Relaxed surfaces of Ge3SiO8 (Immm)

Miller indices refer to the conventional cell with roughly a = 5.6 Å, b = 6.2 Å, c = 6.2 Å. A slab's termination, or an adsorbate's site, needn't be the most stable one. Unless it was free, the lattice is the bulk crystal's, which may come from another functional.

A (001) slab (12 Ge, 32 O and 4 Si atoms), relaxed in r2SCAN:
48
Lattice="5.6422 0 0 0 6.1493 0 0 0 25.4911" pbc="T T F"
O 1.508 0 6.874
O 4.134 0 6.874
Ge 0 0 7.83
Si 2.821 0 7.935
O 0 1.925 7.933
O 0 4.225 7.933
O 2.821 1.899 8.022
O 2.821 4.25 8.022
Ge 1.41 3.075 8.285
Ge 4.232 3.075 8.285
O 1.458 0 9.228
O 4.184 0 9.228
O 1.335 3.075 10.083
O 4.307 3.075 10.083
Ge 1.409 0 11.075
Ge 4.233 0 11.075
O 0 1.237 11.203
O 2.821 1.22 11.176
O 0 4.913 11.203
O 2.821 4.929 11.176
Si 0 3.075 11.289
Ge 2.821 3.075 11.321
O 1.338 3.075 12.425
O 4.304 3.075 12.425
O 1.483 0 13.066
O 4.159 0 13.066
Ge 0 0 14.17
Si 2.821 0 14.202
O 2.821 1.838 14.288
O 0 1.855 14.315
O 0 4.295 14.315
O 2.821 4.311 14.288
Ge 1.412 3.075 14.416
Ge 4.23 3.075 14.416
O 1.486 0 15.408
O 4.156 0 15.408
O 1.363 3.075 16.263
O 4.279 3.075 16.263
Ge 1.411 0 17.206
Ge 4.231 0 17.206
O 0 1.176 17.469
O 0 4.974 17.469
O 2.821 1.15 17.558
Si 0 3.075 17.556
O 2.821 4.999 17.558
Ge 2.821 3.075 17.661
O 1.313 3.075 18.617
O 4.329 3.075 18.617

A (011) slab (9 Ge, 24 O and 3 Si atoms), relaxed in r2SCAN with the first 12 atoms held:
36
Lattice="5.1888 0 0 -2.1212 4.7354 0 0 0 26.4822" pbc="T T F"
O 1.475 0.803 11.305
O 2.937 3.06 11.305
Ge 5.166 0.014 12.131
Si 1.511 2.382 12.131
O 0.085 1.704 12.956
O 1.547 3.961 12.956
O 2.606 1.673 13.439
O -1.038 4.034 13.452
Ge 2.566 0.017 14.308
Ge 4.101 2.387 14.308
O 4.061 0.731 15.177
O 0.394 3.106 15.164
O 1.199 0.784 6.86
O 2.842 3.321 6.86
Ge 1.605 2.321 7.724
Si -2.06 4.696 7.836
O -0.087 1.664 8.534
O 1.514 4.135 8.534
O 2.573 1.694 9.128
O -1.087 4.066 9.114
Ge 2.583 0.013 9.948
Ge 4.111 2.372 9.948
O 4.064 0.729 10.801
O 0.409 3.096 10.819
O 1.395 0.704 15.67
O 2.996 3.174 15.67
Si 5.162 0.017 16.498
Ge 1.5 2.39 16.489
O -0.047 1.622 17.283
O 1.568 4.115 17.283
O -1.15 4.106 17.821
O 2.473 1.759 17.923
Ge -1.033 2.342 18.658
Ge 0.507 4.721 18.658
O 0.174 3.248 19.623
O 3.824 0.884 19.66

A (010) slab (12 Ge, 32 O and 4 Si atoms), relaxed in r2SCAN:
48
Lattice="5.6422 0 0 0 6.1682 0 0 0 25.5792" pbc="T T F"
O 0 3.084 6.897
O 2.821 3.084 6.85
Ge 1.426 3.084 7.953
Ge 4.216 3.084 7.953
O 1.487 1.118 8.057
O 4.155 1.118 8.057
O 1.487 5.05 8.057
O 4.155 5.05 8.057
Ge 0 0 8.306
Si 2.821 0 8.371
O 2.821 3.084 9.309
O 0 3.084 9.359
O 0 0 10.093
O 2.821 0 10.064
Si 0 3.084 11.103
Ge 2.821 3.084 11.136
O 1.346 1.905 11.226
O 4.296 1.905 11.226
O 1.346 4.263 11.226
O 4.296 4.263 11.226
Ge 1.405 0 11.347
Ge 4.237 0 11.347
O 0 0 12.523
O 2.821 0 12.516
O 0 3.084 13.063
O 2.821 3.084 13.056
Ge 1.416 3.084 14.232
Ge 4.226 3.084 14.232
Ge 0 0 14.443
O 1.475 1.179 14.353
O 4.167 1.179 14.353
O 1.475 4.989 14.353
O 4.167 4.989 14.353
Si 2.821 0 14.476
O 0 3.084 15.515
O 2.821 3.084 15.486
O 2.821 0 16.221
O 0 0 16.27
Si 0 3.084 17.208
Ge 2.821 3.084 17.273
O 1.334 1.966 17.522
O 4.308 1.966 17.522
O 1.334 4.202 17.522
O 4.308 4.202 17.522
Ge 1.395 0 17.627
Ge 4.247 0 17.627
O 0 0 18.729
O 2.821 0 18.682

A (013) slab (18 Ge, 48 O and 6 Si atoms), relaxed in r2SCAN with the first 32 atoms held:
72
Lattice="5.6422 0 0 -2.8211 9.726 0 0 0 26.1231" pbc="T T F"
O 1.345 0.353 10.85
O 4.298 0.353 10.85
Ge -1.409 6.792 10.984
Ge 1.409 6.792 10.984
O 1.477 3.505 11.118
O 4.166 3.505 11.118
O 0 7.938 11.367
O 2.821 7.956 11.373
Ge 0 9.708 11.959
Si 2.821 9.708 11.959
O 0 1.734 12.545
O 2.821 1.752 12.551
O -1.345 6.185 12.8
O 1.345 6.185 12.8
Ge 1.412 2.898 12.934
Ge 4.23 2.898 12.934
O -1.477 9.337 13.068
O 1.477 9.337 13.068
O 2.821 4.044 13.317
O 0 4.062 13.323
Si 0 5.814 13.909
Ge 2.821 5.814 13.909
O 0 7.566 14.495
O 2.821 7.584 14.501
O 1.477 2.291 14.75
O 4.166 2.291 14.75
Ge -1.412 8.73 14.884
Ge 1.412 8.73 14.884
O -1.345 5.443 15.018
O 1.345 5.443 15.018
O 0 0.15 15.267
O 2.821 0.168 15.273
O -1.312 7.784 6.922
O 1.312 7.784 6.922
Ge 2.821 7.781 7.924
Si 0 7.837 8.017
O 2.821 9.614 8.402
O 0 9.548 8.466
O 1.505 4.269 8.909
O 4.137 4.269 8.909
Ge 1.407 0.924 9.132
Ge 4.236 0.924 9.132
O 0 2.086 9.167
O 2.821 2.052 9.222
O -1.355 7.397 9.177
O 1.355 7.397 9.177
Ge 0 3.984 9.87
Si 2.821 4.021 9.962
O 0 5.68 10.627
O 2.821 5.666 10.637
Si 2.821 1.878 15.847
Ge 0 1.884 15.858
O 2.821 3.619 16.49
O 0 3.632 16.579
Ge 1.414 4.867 16.743
Ge 4.228 4.867 16.743
O -1.459 8.122 16.679
O 1.459 8.122 16.679
O 1.487 1.541 16.953
O 4.155 1.541 16.953
O 2.821 5.828 17.342
O 0 5.804 17.415
Ge 0 7.774 18.031
Si 2.821 7.873 17.969
O 2.821 9.57 18.47
O 0 9.566 18.636
Ge 1.423 1.108 18.767
Ge 4.22 1.108 18.767
O -1.508 7.395 18.915
O 1.508 7.395 18.915
O 0 2.057 19.345
O 2.821 2.102 19.349
